Relaxed crystal structures

PbPtCl6 (R-3), relaxed in r2SCAN+rVV10:
{"group": "R-3", "cell": {"a": 6.279, "c": 17.674}, "sites": [["Pt", "3a", 0, 0, 0], ["Pb", "3b", 0, 0, 0.5], ["Cl", "18f", 0.3262, 0.2755, 0.0754]]}

PbCdCl6 (P312), relaxed in r2SCAN+rVV10:
{"group": "P312", "cell": {"a": 6.513, "c": 5.995}, "sites": [["Pb", "1a", 0, 0, 0], ["Cd", "1c", "1/3", "2/3", 0], ["Cl", "6l", 0.3172, 0.324, 0.2443]]}

CaPbCl6 (P312), relaxed in r2SCAN+rVV10:
{"group": "P312", "cell": {"a": 6.713, "c": 6.035}, "sites": [["Pb", "1a", 0, 0, 0], ["Ca", "1c", "1/3", "2/3", 0], ["Cl", "6l", 0.3091, 0.3123, 0.2433]]}

CaPbCl6 (R-3), relaxed in r2SCAN+rVV10:
{"group": "R-3", "cell": {"a": 6.417, "c": 17.971}, "sites": [["Pb", "3a", 0, 0, 0], ["Ca", "3b", 0, 0, 0.5], ["Cl", "18f", 0.3367, 0.3141, 0.0809]]}

PbMgCl6 (P312), relaxed in r2SCAN+rVV10:
{"group": "P312", "cell": {"a": 6.363, "c": 5.992}, "sites": [["Pb", "1a", 0, 0, 0], ["Mg", "1c", "1/3", "2/3", 0], ["Cl", "6l", 0.3205, 0.3392, 0.2404]]}

PbZnCl6 (C2), relaxed in r2SCAN+rVV10:
{"group": "C2", "cell": {"a": 6.315, "b": 10.927, "c": 6.239, "beta": 109.15}, "sites": [["Pb", "2a", 0, 0, 0], ["Zn", "2a", 0, 0.6671, 0], ["Cl", "4c", 0.7452, 0.0114, 0.2422], ["Cl", "4c", 0.2614, 0.1617, 0.2417], ["Cl", "4c", 0.227, 0.8282, 0.2455]]}

PbHgCl6 (C2), relaxed in r2SCAN+rVV10:
{"group": "C2", "cell": {"a": 6.613, "b": 11.375, "c": 6.274, "beta": 110.47}, "sites": [["Pb", "2a", 0, 0, 0], ["Hg", "2a", 0, 0.6667, 0], ["Cl", "4c", 0.7625, 0.0004, 0.2442], ["Cl", "4c", 0.2427, 0.1567, 0.2529], ["Cl", "4c", 0.2336, 0.8395, 0.2548]]}

Li2PbCl6 (C2/m), relaxed in r2SCAN+rVV10:
{"group": "C2/m", "cell": {"a": 6.375, "b": 11.036, "c": 6.234, "beta": 109.63}, "sites": [["Pb", "2a", 0, 0, 0], ["Li", "4g", 0, 0.3332, 0], ["Cl", "4i", 0.7473, 0, 0.2404], ["Cl", "8j", 0.2448, 0.1658, 0.2422]]}

PbMgCl6 (C2), relaxed in r2SCAN+rVV10:
{"group": "C2", "cell": {"a": 6.39, "b": 11.054, "c": 6.268, "beta": 109.33}, "sites": [["Pb", "2a", 0, 0, 0], ["Mg", "2a", 0, 0.6672, 0], ["Cl", "4c", 0.7498, 0.0105, 0.2422], ["Cl", "4c", 0.2584, 0.1598, 0.2428], ["Cl", "4c", 0.2261, 0.8308, 0.2463]]}

PbMgCl6 (R3), relaxed in r2SCAN+rVV10:
{"group": "R3", "cell": {"a": 6.378, "c": 17.718}, "sites": [["Pb", "3a", 0, 0, 0], ["Mg", "3a", 0, 0, 0.6673], ["Cl", "9b", 0.6809, 0.662, 0.0815], ["Cl", "9b", 0.3401, 0.318, 0.9187]]}

Li2PbCl6 (P-31m), relaxed in r2SCAN+rVV10:
{"group": "P-31m", "cell": {"a": 6.362, "c": 5.899}, "sites": [["Pb", "1a", 0, 0, 0], ["Li", "2c", "1/3", "2/3", 0], ["Cl", "6k", 0.3323, 0, 0.2406]]}

Li2PbCl6 (P-31m), relaxed in r2SCAN+rVV10:
{"group": "P-31m", "cell": {"a": 6.285, "c": 5.751}, "sites": [["Pb", "1a", 0, 0, 0], ["Li", "2d", "1/3", "2/3", 0.5], ["Cl", "6k", 0.3373, 0, 0.2488]]}

Li2PbCl6 (R-3), relaxed in r2SCAN+rVV10:
{"group": "R-3", "cell": {"a": 6.37, "c": 17.559}, "sites": [["Pb", "3a", 0, 0, 0], ["Li", "6c", 0, 0, 0.3329], ["Cl", "18f", 0.3307, -0.002, 0.0809]]}
